Relaxed structures from a DFT study of Mo(NH2)I3 adsorbed on Mo/N-terminated β-Mo2N(001)

They can include metastable forms and reference structures, such as a clean host or a free molecule. Learned potentials proposed many of the starting structures, and made any amorphous part.

A slab (H2I3Mo73N37), relaxed in rev-vdW-DF2 with the first 72 atoms held:
115
Lattice="12.0037 0 0 -3.0009 9.0027 0 0 0 25" pbc="T T F"
Mo 1.511 1.5 6
Mo 7.512 1.5 6
Mo -1.49 4.501 6
Mo 4.511 4.501 6
Mo 1.51 7.502 6
Mo 7.512 7.502 6
N 0.01 0 6.094
N 6.012 0 6.094
N 3.011 3.001 6.094
N 9.013 3.001 6.094
N 0.01 6.002 6.094
N 6.012 6.002 6.094
Mo 4.511 1.5 6.188
Mo 10.513 1.5 6.188
Mo 1.511 4.501 6.188
Mo 7.512 4.501 6.188
Mo -1.49 7.502 6.188
Mo 4.511 7.502 6.188
Mo 3.011 0 7.997
Mo 9.013 0 7.997
Mo 0.01 3.001 7.997
Mo 6.012 3.001 7.997
Mo 3.011 6.002 7.997
Mo 9.013 6.002 7.997
N 1.511 1.5 8.091
N 7.512 1.5 8.091
N -1.49 4.501 8.091
N 4.511 4.501 8.091
N 1.51 7.502 8.091
N 7.512 7.502 8.091
Mo 0.01 0 8.185
Mo 6.012 0 8.185
Mo 3.011 3.001 8.185
Mo 9.013 3.001 8.185
Mo 0.01 6.002 8.185
Mo 6.012 6.002 8.185
Mo 4.511 1.5 9.993
Mo 10.513 1.5 9.993
Mo 1.511 4.501 9.993
Mo 7.512 4.501 9.993
Mo -1.49 7.502 9.993
Mo 4.511 7.502 9.993
N 3.011 0 10.088
N 9.013 0 10.088
N 0.01 3.001 10.088
N 6.012 3.001 10.088
N 3.011 6.002 10.088
N 9.013 6.002 10.088
Mo 1.511 1.5 10.182
Mo 7.512 1.5 10.182
Mo -1.49 4.501 10.182
Mo 4.511 4.501 10.182
Mo 1.51 7.502 10.182
Mo 7.512 7.502 10.182
Mo 0.01 0 11.99
Mo 6.012 0 11.99
Mo 3.011 3.001 11.99
Mo 9.013 3.001 11.99
Mo 0.01 6.002 11.99
Mo 6.012 6.002 11.99
N 4.511 1.5 12.084
N 10.513 1.5 12.084
N 1.511 4.501 12.084
N 7.512 4.501 12.084
N -1.49 7.502 12.084
N 4.511 7.502 12.084
Mo 3.011 0 12.178
Mo 9.013 0 12.178
Mo 0.01 3.001 12.178
Mo 6.012 3.001 12.178
Mo 3.011 6.002 12.178
Mo 9.013 6.002 12.178
N 6.012 0.003 14.017
N 3.012 3.01 14.03
Mo 4.485 4.521 14.044
N 6.018 5.985 14.044
N 0.011 0.002 14.066
Mo 7.533 1.463 14.088
N 9.007 2.994 14.056
N 0.003 6.011 14.06
Mo 1.553 1.495 14.156
Mo 4.493 1.473 14.233
Mo 10.491 4.523 14.176
Mo 7.601 4.578 14.212
Mo -1.507 7.489 14.237
Mo 7.54 7.477 14.167
Mo 1.505 7.556 14.164
Mo 10.504 1.481 14.27
Mo 1.495 4.537 14.255
Mo 4.511 7.479 14.25
Mo -0.026 2.984 15.971
Mo 8.963 5.95 15.998
Mo 2.996 5.958 15.97
Mo 6.002 8.971 15.975
Mo 3.04 0.034 16.082
Mo 5.982 0.006 16.116
Mo 2.992 2.957 16.082
Mo 9.039 3.035 16.078
N 4.518 4.551 16.143
Mo 6.052 6.03 16.06
Mo -0.037 6.071 16.082
Mo -2.936 8.976 16.088
N 7.588 1.465 16.21
N 1.461 1.529 16.255
Mo 5.891 2.876 16.329
N -1.456 4.519 16.305
N 1.546 7.463 16.269
N 7.54 7.533 16.297
Mo 4.732 1.78 17.945
I 7.539 4.538 18.246
N 5.978 0.133 18.271
I -1.229 7.733 18.343
H 6.905 0.316 18.674
H 2.573 8.316 18.735
I 2.814 3.554 18.862

A slab (H2I3Mo73N37), relaxed in rev-vdW-DF2 with the first 72 atoms held:
115
Lattice="12.0037 0 0 -3.0009 9.0027 0 0 0 25" pbc="T T F"
Mo 1.511 1.5 6
Mo 7.512 1.5 6
Mo -1.49 4.501 6
Mo 4.511 4.501 6
Mo 1.51 7.502 6
Mo 7.512 7.502 6
N 0.01 0 6.094
N 6.012 0 6.094
N 3.011 3.001 6.094
N 9.013 3.001 6.094
N 0.01 6.002 6.094
N 6.012 6.002 6.094
Mo 4.511 1.5 6.188
Mo 10.513 1.5 6.188
Mo 1.511 4.501 6.188
Mo 7.512 4.501 6.188
Mo -1.49 7.502 6.188
Mo 4.511 7.502 6.188
Mo 3.011 0 7.997
Mo 9.013 0 7.997
Mo 0.01 3.001 7.997
Mo 6.012 3.001 7.997
Mo 3.011 6.002 7.997
Mo 9.013 6.002 7.997
N 1.511 1.5 8.091
N 7.512 1.5 8.091
N -1.49 4.501 8.091
N 4.511 4.501 8.091
N 1.51 7.502 8.091
N 7.512 7.502 8.091
Mo 0.01 0 8.185
Mo 6.012 0 8.185
Mo 3.011 3.001 8.185
Mo 9.013 3.001 8.185
Mo 0.01 6.002 8.185
Mo 6.012 6.002 8.185
Mo 4.511 1.5 9.993
Mo 10.513 1.5 9.993
Mo 1.511 4.501 9.993
Mo 7.512 4.501 9.993
Mo -1.49 7.502 9.993
Mo 4.511 7.502 9.993
N 3.011 0 10.088
N 9.013 0 10.088
N 0.01 3.001 10.088
N 6.012 3.001 10.088
N 3.011 6.002 10.088
N 9.013 6.002 10.088
Mo 1.511 1.5 10.182
Mo 7.512 1.5 10.182
Mo -1.49 4.501 10.182
Mo 4.511 4.501 10.182
Mo 1.51 7.502 10.182
Mo 7.512 7.502 10.182
Mo 0.01 0 11.99
Mo 6.012 0 11.99
Mo 3.011 3.001 11.99
Mo 9.013 3.001 11.99
Mo 0.01 6.002 11.99
Mo 6.012 6.002 11.99
N 4.511 1.5 12.084
N 10.513 1.5 12.084
N 1.511 4.501 12.084
N 7.512 4.501 12.084
N -1.49 7.502 12.084
N 4.511 7.502 12.084
Mo 3.011 0 12.178
Mo 9.013 0 12.178
Mo 0.01 3.001 12.178
Mo 6.012 3.001 12.178
Mo 3.011 6.002 12.178
Mo 9.013 6.002 12.178
N 0.02 5.987 14.018
N 6.011 6.01 14.033
Mo 7.446 7.57 13.97
N -2.978 8.996 14.035
N 3.021 2.991 14.074
N 9.017 2.997 14.066
Mo -1.487 4.491 14.094
N 3.01 9.002 14.074
Mo 1.53 1.446 14.187
Mo 7.51 1.53 14.192
Mo 7.46 4.435 14.23
Mo 4.537 4.493 14.17
Mo 1.482 7.484 14.181
Mo 4.51 1.48 14.27
Mo 10.53 1.478 14.271
Mo 1.51 4.506 14.277
Mo -1.431 7.513 14.251
Mo 4.535 7.516 14.265
Mo 8.941 6.059 15.916
Mo 0.036 2.889 15.984
Mo 6.065 3.043 16.043
Mo 3.01 6.006 15.968
Mo 0.058 9.001 15.995
Mo 6.013 9.002 15.973
Mo 9.039 2.948 16.134
Mo 2.999 2.998 16.058
Mo 5.986 5.905 16.073
Mo 0.064 6.053 16.128
N 7.452 7.532 16.093
Mo -2.907 8.956 16.094
Mo 3.045 8.962 16.064
N -1.358 4.389 16.197
N 7.482 1.47 16.338
N 4.442 4.483 16.309
N 1.582 1.444 16.351
N 1.558 7.518 16.362
Mo 9.697 5.256 17.894
N -0.232 5.775 18.237
I 10.48 2.349 18.525
I 6.942 4.595 18.466
H 0.296 4.987 18.627
H -0.065 6.597 18.826
I -2.645 7.957 18.852

A slab (H2I3Mo73N37), relaxed in rev-vdW-DF2 with the first 72 atoms held:
115
Lattice="12.0037 0 0 -3.0009 9.0027 0 0 0 25" pbc="T T F"
Mo 1.511 1.5 6
Mo 7.512 1.5 6
Mo -1.49 4.501 6
Mo 4.511 4.501 6
Mo 1.51 7.502 6
Mo 7.512 7.502 6
N 0.01 0 6.094
N 6.012 0 6.094
N 3.011 3.001 6.094
N 9.013 3.001 6.094
N 0.01 6.002 6.094
N 6.012 6.002 6.094
Mo 4.511 1.5 6.188
Mo 10.513 1.5 6.188
Mo 1.511 4.501 6.188
Mo 7.512 4.501 6.188
Mo -1.49 7.502 6.188
Mo 4.511 7.502 6.188
Mo 3.011 0 7.997
Mo 9.013 0 7.997
Mo 0.01 3.001 7.997
Mo 6.012 3.001 7.997
Mo 3.011 6.002 7.997
Mo 9.013 6.002 7.997
N 1.511 1.5 8.091
N 7.512 1.5 8.091
N -1.49 4.501 8.091
N 4.511 4.501 8.091
N 1.51 7.502 8.091
N 7.512 7.502 8.091
Mo 0.01 0 8.185
Mo 6.012 0 8.185
Mo 3.011 3.001 8.185
Mo 9.013 3.001 8.185
Mo 0.01 6.002 8.185
Mo 6.012 6.002 8.185
Mo 4.511 1.5 9.993
Mo 10.513 1.5 9.993
Mo 1.511 4.501 9.993
Mo 7.512 4.501 9.993
Mo -1.49 7.502 9.993
Mo 4.511 7.502 9.993
N 3.011 0 10.088
N 9.013 0 10.088
N 0.01 3.001 10.088
N 6.012 3.001 10.088
N 3.011 6.002 10.088
N 9.013 6.002 10.088
Mo 1.511 1.5 10.182
Mo 7.512 1.5 10.182
Mo -1.49 4.501 10.182
Mo 4.511 4.501 10.182
Mo 1.51 7.502 10.182
Mo 7.512 7.502 10.182
Mo 0.01 0 11.99
Mo 6.012 0 11.99
Mo 3.011 3.001 11.99
Mo 9.013 3.001 11.99
Mo 0.01 6.002 11.99
Mo 6.012 6.002 11.99
N 4.511 1.5 12.084
N 10.513 1.5 12.084
N 1.511 4.501 12.084
N 7.512 4.501 12.084
N -1.49 7.502 12.084
N 4.511 7.502 12.084
Mo 3.011 0 12.178
Mo 9.013 0 12.178
Mo 0.01 3.001 12.178
Mo 6.012 3.001 12.178
Mo 3.011 6.002 12.178
Mo 9.013 6.002 12.178
N 6.003 0.011 14.042
N 2.99 3.007 14.047
N 6.02 5.992 14.038
Mo 1.508 7.513 14.049
N 9.023 2.985 14.062
Mo 4.516 4.504 14.059
N 0.005 6 14.051
N -2.992 8.996 14.069
Mo 1.505 1.509 14.183
Mo 7.505 1.466 14.178
Mo -1.475 4.503 14.178
Mo 1.46 4.458 14.232
Mo 4.525 7.517 14.213
Mo 7.497 7.482 14.178
Mo 4.5 1.53 14.263
Mo 10.535 1.514 14.264
Mo 7.516 4.478 14.258
Mo -1.491 7.49 14.281
Mo 3.008 0.005 15.976
Mo -0.018 2.978 15.98
Mo 6.018 3.011 15.969
Mo 9.01 3.025 16.049
Mo 9.016 5.993 15.995
Mo 3.053 6.054 16.024
Mo 0.042 0.002 16.062
Mo 2.962 3.005 16.055
N 4.52 4.446 16.127
Mo 0.01 5.956 16.067
Mo 5.995 6.052 16.1
N 1.445 7.527 16.11
Mo 5.965 8.941 16.111
Mo 3.068 8.994 16.105
N 7.532 1.543 16.306
N 7.575 7.5 16.299
N 1.487 1.512 16.367
N -1.494 4.484 16.365
Mo 4.285 7.287 18.046
N 5.796 8.783 18.224
I 2.273 5.306 18.593
H 8.487 0.649 18.675
H 6.659 8.471 18.684
I 5.463 0.258 18.845
I 6.258 5.455 18.849
